Relaxed structures from a DFT study of the reaction O-SiH2(NEt2)* + H2O → O-SiH2(OH)* + HNEt2 (co-reactant's ligand exchange; following O-H* + SiH2(NEt2)2 → O-SiH2(NEt2)* + HNEt2; the grafted Si is bonded to one O of the surface) on amorphous SiO2 with 4.1 OH per nm²

They can include metastable forms and reference structures, such as a clean host or a free molecule. Learned potentials proposed many of the starting structures, and made any amorphous part.

A slab (H14O61Si30), relaxed in r2SCAN+rVV10 with the first 34 atoms held:
105
Lattice="12.0481 0 0 -0.1842 12.0409 0 0 0 27.5" pbc="T T F"
H 6.495 8.504 6
H 1.397 2.37 6.221
H 5.891 4.253 6.189
H 11.44 11.547 6.236
O 0.269 11.59 6.618
O 0.771 2.226 6.933
O 8.161 3.645 7.092
H 10.634 4.226 7.212
Si 6.606 3.958 7.436
Si 6.571 8.685 7.449
Si 0.771 0.764 7.654
O 7.192 10.182 7.744
H 2.94 4.14 7.884
Si 9.444 3.98 8.027
O 5.941 2.668 8.148
O 7.549 7.546 8.092
O 5.076 8.57 8.086
O 2.237 0.405 8.21
O 6.488 5.182 8.481
O 9.145 0.083 8.704
O 11.695 0.874 8.784
O 9.067 5.368 8.81
O 3.884 10.753 8.875
O 9.703 2.679 8.951
Si 7.654 6.183 8.968
Si 7.948 10.878 9
Si 3.326 0.06 9.346
Si 10.2 1.178 9.301
Si 4.285 9.267 9.312
O 8.806 9.659 9.647
O 2.968 8.441 9.835
O 6.863 11.426 10.101
O 5.329 9.28 10.562
O 2.308 11.819 10.685
Si 3.031 4.304 9.327
O 3.041 5.9 9.444
O 4.468 1.166 9.661
Si 5.37 2.512 9.671
O 4.393 3.749 9.989
O 1.823 3.616 10.166
O 7.325 6.418 10.536
Si 2.865 7.016 10.569
O 6.526 2.613 10.816
O 10.353 1.094 10.899
Si 9.197 9.474 11.216
O 1.425 6.74 11.27
O 11.726 3.284 11.52
O 10.679 10.006 11.508
O 4.142 7.029 11.578
Si 1.291 3.313 11.662
O 9.008 7.958 11.708
Si 7.11 11.492 11.707
O 9.037 3.189 11.752
Si 10.445 2.376 11.892
Si 4.969 8.402 11.914
O 7.975 0.862 12.039
Si 7.612 2.434 12.013
Si 7.664 7.081 11.967
Si 2.012 0.277 12.142
O 8.178 10.36 12.103
O 1.935 1.918 12.232
O 0.335 11.788 12.382
O 6.416 7.999 12.487
O 1.668 4.545 12.692
O 5.868 11.332 12.729
Si 1.174 6.117 12.751
Si 11.425 10.577 12.822
O 3.976 9.258 12.852
O 7.95 6.051 13.17
O 11.71 6.147 13.341
O 2.771 11.624 13.265
O 10.721 1.847 13.38
O 0.23 9.319 13.367
O 7.154 2.762 13.527
O 1.965 7.176 13.706
O 10.378 11.242 13.894
Si 3.377 10.277 13.959
Si 1.171 8.452 14.373
Si 5.963 11.286 14.384
Si 10.325 0.723 14.469
H 8.032 10.434 14.557
H 1.271 3.287 14.69
Si 8.248 6.465 14.731
O 8.784 0.97 14.848
Si 11.192 6.596 14.845
O 9.707 7.204 14.751
Si 7.406 1.868 14.891
O 2.286 9.499 14.879
O 7.134 10.263 14.864
O 4.577 10.691 14.938
O 6.257 0.735 14.953
H 7.035 8.336 15.144
O 7.108 7.395 15.361
O 0.152 7.751 15.422
O 0.749 3.192 15.495
O 8.375 5.114 15.628
H 1.778 0.881 15.737
O 11.29 0.945 15.74
H 11.762 4.571 15.737
O 11.114 5.303 15.817
H 9.293 4.953 15.916
H 7.561 3.72 16.079
Si 0.623 1.69 16.183
O 7.306 2.782 16.189
H 0.563 1.906 17.635

A slab (C4H25NO61Si30), relaxed in r2SCAN+rVV10 with the first 34 atoms held:
121
Lattice="12.0481 0 0 -0.1842 12.0409 0 0 0 27.5" pbc="T T F"
H 6.495 8.504 6
H 1.397 2.37 6.221
H 5.891 4.253 6.189
H 11.44 11.547 6.235
O 0.269 11.591 6.618
O 0.771 2.226 6.933
O 8.161 3.645 7.092
H 10.633 4.226 7.212
Si 6.606 3.958 7.436
Si 6.571 8.685 7.449
Si 0.771 0.764 7.654
O 7.192 10.182 7.743
H 2.94 4.14 7.884
Si 9.444 3.98 8.027
O 5.941 2.668 8.148
O 7.549 7.546 8.092
O 5.076 8.57 8.086
O 2.237 0.405 8.21
O 6.488 5.182 8.481
O 9.145 0.083 8.704
O 11.695 0.874 8.784
O 9.067 5.368 8.81
O 3.884 10.753 8.875
O 9.703 2.679 8.951
Si 7.654 6.183 8.968
Si 7.948 10.878 9
Si 3.326 0.06 9.347
Si 10.2 1.178 9.301
Si 4.285 9.267 9.312
O 8.806 9.659 9.647
O 2.968 8.441 9.835
O 6.863 11.426 10.101
O 5.329 9.28 10.562
O 2.308 11.819 10.685
Si 3.017 4.295 9.326
O 3.002 5.89 9.459
O 4.468 1.167 9.661
Si 5.363 2.516 9.667
O 4.386 3.752 9.987
O 1.811 3.575 10.138
O 7.337 6.41 10.544
Si 2.842 7.02 10.571
O 6.529 2.622 10.801
O 10.353 1.1 10.902
Si 9.189 9.478 11.222
O 1.394 6.787 11.272
O 11.738 3.284 11.54
O 10.666 10.017 11.529
O 4.127 7.025 11.574
O 9.041 3.194 11.747
Si 1.307 3.309 11.655
O 9.001 7.965 11.724
Si 7.102 11.501 11.703
Si 10.45 2.382 11.897
Si 4.96 8.395 11.907
O 7.964 0.871 12.041
Si 7.612 2.446 11.997
Si 7.661 7.077 11.978
Si 2.009 0.276 12.14
O 8.166 10.367 12.106
O 1.955 1.913 12.214
O 0.33 11.792 12.387
O 6.405 7.991 12.481
O 1.717 4.572 12.621
Si 1.175 6.115 12.74
O 5.847 11.34 12.711
O 3.97 9.253 12.849
Si 11.414 10.592 12.841
O 7.943 6.066 13.203
O 2.76 11.613 13.266
O 10.709 1.863 13.395
O 11.725 6.091 13.365
O 0.205 9.33 13.401
O 7.137 2.792 13.502
O 1.957 7.18 13.7
O 10.371 11.268 13.914
Si 3.369 10.265 13.957
Si 1.157 8.444 14.379
Si 5.939 11.317 14.362
Si 10.292 0.746 14.481
H 8.045 10.575 14.544
H 1.127 2.279 14.665
O 8.739 0.987 14.831
Si 8.214 6.513 14.761
O 9.742 7.087 14.833
O 6.2 0.775 14.915
Si 7.366 1.895 14.864
Si 11.238 6.504 14.887
O 2.282 9.488 14.884
O 7.158 10.355 14.854
O 4.575 10.687 14.93
H 3.422 1.482 15.13
H 2.175 3.617 15.061
H 7.172 8.546 15.06
O 7.186 7.61 15.316
O 0.162 7.722 15.433
C 1.702 2.725 15.477
O 8.091 5.21 15.713
O 11.224 0.956 15.777
O 11.283 5.26 15.902
C 2.766 1.749 15.958
H 7.475 3.755 16.008
H 11.901 4.446 15.974
O 7.259 2.806 16.161
H 2.322 0.827 16.344
N 0.725 3.152 16.505
H 8.511 5.341 16.605
H 3.395 2.177 16.74
H 3.114 4.688 16.807
H 1.684 5.734 16.773
Si 11.592 1.954 17.017
C 2.222 4.987 17.358
H 10.291 5.452 17.37
H 10.401 2.695 17.484
C 1.338 3.797 17.696
O 9.495 5.505 17.937
H 0.098 1.113 18.105
H 1.913 3.066 18.277
H 0.513 4.128 18.337
H 2.555 5.461 18.282
H 9.498 6.387 18.319

A slab (C4H25NO61Si30), relaxed in r2SCAN+rVV10 with the first 34 atoms held:
121
Lattice="12.0481 0 0 -0.1842 12.0409 0 0 0 27.5" pbc="T T F"
H 6.495 8.504 6
H 1.397 2.37 6.221
H 5.891 4.253 6.189
H 11.44 11.547 6.235
O 0.269 11.591 6.618
O 0.771 2.226 6.933
O 8.161 3.645 7.092
H 10.633 4.226 7.212
Si 6.606 3.958 7.436
Si 6.571 8.685 7.449
Si 0.771 0.764 7.654
O 7.192 10.182 7.743
H 2.94 4.14 7.884
Si 9.444 3.98 8.027
O 5.941 2.668 8.148
O 7.549 7.546 8.092
O 5.076 8.57 8.086
O 2.237 0.405 8.21
O 6.488 5.182 8.481
O 9.145 0.083 8.704
O 11.695 0.874 8.784
O 9.067 5.368 8.81
O 3.884 10.753 8.875
O 9.703 2.679 8.951
Si 7.654 6.183 8.968
Si 7.948 10.878 9
Si 3.326 0.06 9.347
Si 10.2 1.178 9.301
Si 4.285 9.267 9.312
O 8.806 9.659 9.647
O 2.968 8.441 9.835
O 6.863 11.426 10.101
O 5.329 9.28 10.562
O 2.308 11.819 10.685
Si 3.013 4.293 9.327
O 2.974 5.886 9.475
O 4.466 1.17 9.662
Si 5.364 2.519 9.668
O 4.389 3.758 9.985
O 1.815 3.551 10.132
O 7.337 6.408 10.542
Si 2.83 7.024 10.581
O 6.526 2.623 10.808
O 10.359 1.101 10.901
Si 9.19 9.478 11.222
O 1.386 6.798 11.297
O 11.742 3.287 11.543
O 10.67 10.009 11.531
O 4.122 7.027 11.575
O 9.046 3.196 11.742
Si 1.312 3.303 11.651
O 9.004 7.964 11.718
Si 7.105 11.502 11.704
Si 10.455 2.384 11.894
Si 4.961 8.393 11.906
O 7.972 0.871 12.038
Si 7.619 2.446 11.997
Si 7.664 7.077 11.974
Si 2.01 0.27 12.142
O 8.169 10.367 12.104
O 1.949 1.907 12.223
O 0.335 11.778 12.389
O 6.408 7.991 12.473
O 1.736 4.57 12.606
O 5.852 11.357 12.717
Si 1.182 6.106 12.761
Si 11.423 10.574 12.843
O 3.981 9.251 12.856
O 7.952 6.072 13.198
O 2.766 11.606 13.262
O 10.712 1.859 13.391
O 11.748 6.048 13.426
O 0.208 9.311 13.407
O 7.163 2.787 13.511
O 1.969 7.171 13.718
O 10.386 11.257 13.919
Si 3.375 10.264 13.959
Si 1.164 8.435 14.394
Si 5.942 11.332 14.367
Si 10.318 0.737 14.477
H 0.934 2.603 14.63
H 8.056 10.63 14.595
H 3.271 1.807 14.738
O 8.766 0.966 14.844
Si 8.207 6.538 14.754
O 9.749 7.067 14.849
O 6.219 0.787 14.93
Si 7.401 1.888 14.869
Si 11.245 6.493 14.938
O 2.287 9.488 14.887
O 7.165 10.375 14.86
O 4.578 10.702 14.932
H 7.203 8.601 15.035
H 2.001 3.882 15.186
O 7.192 7.66 15.274
C 1.574 2.911 15.459
O 0.174 7.717 15.455
C 2.693 1.899 15.657
O 8.009 5.243 15.699
O 11.275 0.957 15.756
H 2.298 0.909 15.902
H 7.475 3.773 15.958
O 11.261 5.27 15.983
H 11.865 4.465 16.115
O 7.346 2.814 16.162
H 3.387 2.196 16.443
N 0.697 3.137 16.633
H 8.408 5.321 16.609
Si 11.661 1.829 17.076
H 1.964 4.617 17.378
H 10.13 5.16 17.383
H 10.43 2.412 17.657
C 1.455 3.726 17.763
O 9.333 5.184 17.951
H 0.251 0.918 18.056
H 2.235 3.034 18.099
H 9.206 4.276 18.245
H 11.864 4.832 18.671
C 0.583 4.109 18.946
H 0.095 3.242 19.399
H 1.207 4.561 19.717

A slab (C4H25NO61Si30), relaxed in r2SCAN+rVV10 with the first 34 atoms held:
121
Lattice="12.0481 0 0 -0.1842 12.0409 0 0 0 27.5" pbc="T T F"
H 6.495 8.504 6
H 1.397 2.37 6.221
H 5.891 4.253 6.189
H 11.44 11.547 6.235
O 0.269 11.591 6.618
O 0.771 2.226 6.933
O 8.161 3.645 7.092
H 10.633 4.226 7.212
Si 6.606 3.958 7.436
Si 6.571 8.685 7.449
Si 0.771 0.764 7.654
O 7.192 10.182 7.743
H 2.94 4.14 7.884
Si 9.444 3.98 8.027
O 5.941 2.668 8.148
O 7.549 7.546 8.092
O 5.076 8.57 8.086
O 2.237 0.405 8.21
O 6.488 5.182 8.481
O 9.145 0.083 8.704
O 11.695 0.874 8.784
O 9.067 5.368 8.81
O 3.884 10.753 8.875
O 9.703 2.679 8.951
Si 7.654 6.183 8.968
Si 7.948 10.878 9
Si 3.326 0.06 9.347
Si 10.2 1.178 9.301
Si 4.285 9.267 9.312
O 8.806 9.659 9.647
O 2.968 8.441 9.835
O 6.863 11.426 10.101
O 5.329 9.28 10.562
O 2.308 11.819 10.685
Si 3.018 4.291 9.326
O 3.012 5.887 9.452
O 4.469 1.164 9.66
Si 5.365 2.514 9.668
O 4.386 3.747 9.989
O 1.809 3.574 10.137
O 7.318 6.417 10.535
Si 2.849 7.017 10.563
O 6.529 2.616 10.803
O 10.348 1.099 10.903
Si 9.186 9.473 11.222
O 1.399 6.784 11.255
O 11.732 3.28 11.537
O 10.663 10.007 11.54
O 4.132 7.023 11.569
Si 1.301 3.306 11.652
O 8.995 7.959 11.712
Si 7.099 11.495 11.706
O 9.035 3.187 11.765
Si 10.447 2.377 11.902
Si 4.961 8.393 11.906
O 7.962 0.863 12.047
Si 7.605 2.438 12.008
Si 7.654 7.074 11.968
Si 2.001 0.274 12.139
O 8.165 10.361 12.108
O 1.946 1.91 12.215
O 0.323 11.787 12.381
O 6.404 7.99 12.49
O 1.71 4.572 12.613
Si 1.174 6.115 12.721
O 5.851 11.328 12.722
O 3.965 9.248 12.846
Si 11.412 10.588 12.846
O 7.938 6.037 13.163
O 11.718 6.119 13.325
O 2.743 11.603 13.27
O 10.716 1.854 13.398
O 0.207 9.332 13.416
O 7.114 2.776 13.51
O 1.964 7.175 13.683
O 10.379 11.266 13.93
Si 3.365 10.26 13.952
Si 1.156 8.423 14.374
Si 5.941 11.287 14.376
Si 10.287 0.746 14.487
H 8.008 10.424 14.521
H 1.051 2.39 14.7
Si 8.26 6.438 14.725
O 9.723 7.163 14.728
O 8.743 1.011 14.844
Si 11.2 6.527 14.841
O 6.216 0.741 14.938
Si 7.35 1.889 14.878
O 2.284 9.469 14.888
O 7.12 10.276 14.864
O 4.559 10.684 14.934
H 2.037 3.77 15.115
H 7.042 8.309 15.142
H 3.339 1.64 15.175
O 7.129 7.372 15.371
O 0.165 7.687 15.424
C 1.6 2.855 15.522
O 8.384 5.082 15.615
O 11.22 0.953 15.792
O 11.093 5.238 15.792
H 9.311 4.919 15.883
C 2.697 1.923 16.012
H 11.758 4.472 15.983
H 7.527 3.726 16.079
O 7.214 2.801 16.175
H 2.285 1.01 16.449
H 0.156 11.318 16.428
N 0.594 3.239 16.54
H 1.442 10.495 16.513
H 3.336 2.399 16.758
H 2.93 4.837 16.907
H 1.471 5.845 16.879
Si 11.45 2.035 17.012
O 0.804 10.974 17.052
H 10.187 2.763 17.274
C 2.023 5.099 17.453
C 1.17 3.879 17.754
H 11.89 1.286 18.205
H 1.753 3.151 18.329
H 0.325 4.178 18.386
H 2.329 5.564 18.39

A slab (C4H25NO61Si30), relaxed in r2SCAN+rVV10 with the first 34 atoms held:
121
Lattice="12.0481 0 0 -0.1842 12.0409 0 0 0 27.5" pbc="T T F"
H 6.495 8.504 6
H 1.397 2.37 6.221
H 5.891 4.253 6.189
H 11.44 11.547 6.236
O 0.269 11.59 6.618
O 0.771 2.226 6.933
O 8.161 3.645 7.092
H 10.634 4.226 7.212
Si 6.606 3.958 7.436
Si 6.571 8.685 7.449
Si 0.771 0.764 7.654
O 7.192 10.182 7.744
H 2.94 4.14 7.884
Si 9.444 3.98 8.027
O 5.941 2.668 8.148
O 7.549 7.546 8.092
O 5.076 8.57 8.086
O 2.237 0.405 8.21
O 6.488 5.182 8.481
O 9.145 0.083 8.704
O 11.695 0.874 8.784
O 9.067 5.368 8.81
O 3.884 10.753 8.875
O 9.703 2.679 8.951
Si 7.654 6.183 8.968
Si 7.948 10.878 9
Si 3.326 0.06 9.346
Si 10.2 1.178 9.301
Si 4.285 9.267 9.312
O 8.806 9.659 9.647
O 2.968 8.441 9.835
O 6.863 11.426 10.101
O 5.329 9.28 10.562
O 2.308 11.819 10.685
Si 3.02 4.294 9.326
O 3.011 5.889 9.458
O 4.469 1.164 9.659
Si 5.364 2.514 9.667
O 4.389 3.749 9.988
O 1.812 3.575 10.135
O 7.315 6.422 10.531
Si 2.847 7.019 10.569
O 6.529 2.607 10.802
O 10.349 1.101 10.902
Si 9.186 9.474 11.222
O 1.398 6.79 11.263
O 11.73 3.291 11.523
O 10.658 10.018 11.541
O 4.13 7.028 11.573
Si 1.299 3.313 11.65
O 8.995 7.959 11.714
Si 7.099 11.493 11.706
O 9.031 3.19 11.753
Si 10.447 2.387 11.892
Si 4.96 8.396 11.911
Si 7.607 2.433 12.002
Si 7.655 7.074 11.963
Si 2.002 0.278 12.139
O 7.967 0.858 12.053
O 8.157 10.353 12.109
O 1.938 1.914 12.213
O 0.326 11.786 12.384
O 6.404 7.981 12.5
O 1.704 4.577 12.612
Si 1.173 6.122 12.731
O 5.851 11.329 12.723
O 3.974 9.253 12.857
Si 11.403 10.598 12.853
O 7.952 6.017 13.141
O 11.716 6.117 13.341
O 2.753 11.614 13.267
O 10.715 1.875 13.389
O 0.178 9.333 13.427
O 7.12 2.768 13.507
O 1.951 7.189 13.693
O 10.362 11.29 13.92
Si 3.357 10.267 13.959
Si 1.146 8.44 14.384
Si 5.943 11.269 14.374
Si 10.308 0.77 14.489
H 7.984 10.346 14.462
H 1.099 2.576 14.673
Si 8.283 6.36 14.705
O 9.714 7.139 14.747
O 6.242 0.721 14.944
O 8.773 1.061 14.887
Si 7.355 1.884 14.873
Si 11.208 6.526 14.857
O 2.27 9.486 14.884
O 7.11 10.241 14.855
O 4.555 10.69 14.94
H 3.407 1.825 15.103
H 2.095 3.917 15.21
H 6.962 8.14 15.168
O 7.1 7.21 15.4
O 0.154 7.701 15.436
C 1.644 2.975 15.531
O 8.466 4.985 15.558
O 4.869 4.837 15.677
H 5.399 5.641 15.724
O 11.274 0.988 15.761
H 9.405 4.874 15.833
O 11.111 5.237 15.814
C 2.74 2.008 15.948
H 5.484 4.126 15.902
H 11.784 4.474 16.034
H 7.61 3.689 16.075
O 7.144 2.826 16.154
H 2.333 1.044 16.267
N 0.63 3.273 16.572
H 3.35 2.411 16.758
Si 11.578 1.978 17.025
H 2.849 5.013 16.979
H 1.324 5.918 17.082
H 10.329 2.631 17.484
C 1.949 5.172 17.574
C 1.188 3.881 17.814
H 0.115 1.154 18.106
H 1.833 3.16 18.331
H 0.337 4.074 18.479
H 2.26 5.584 18.536
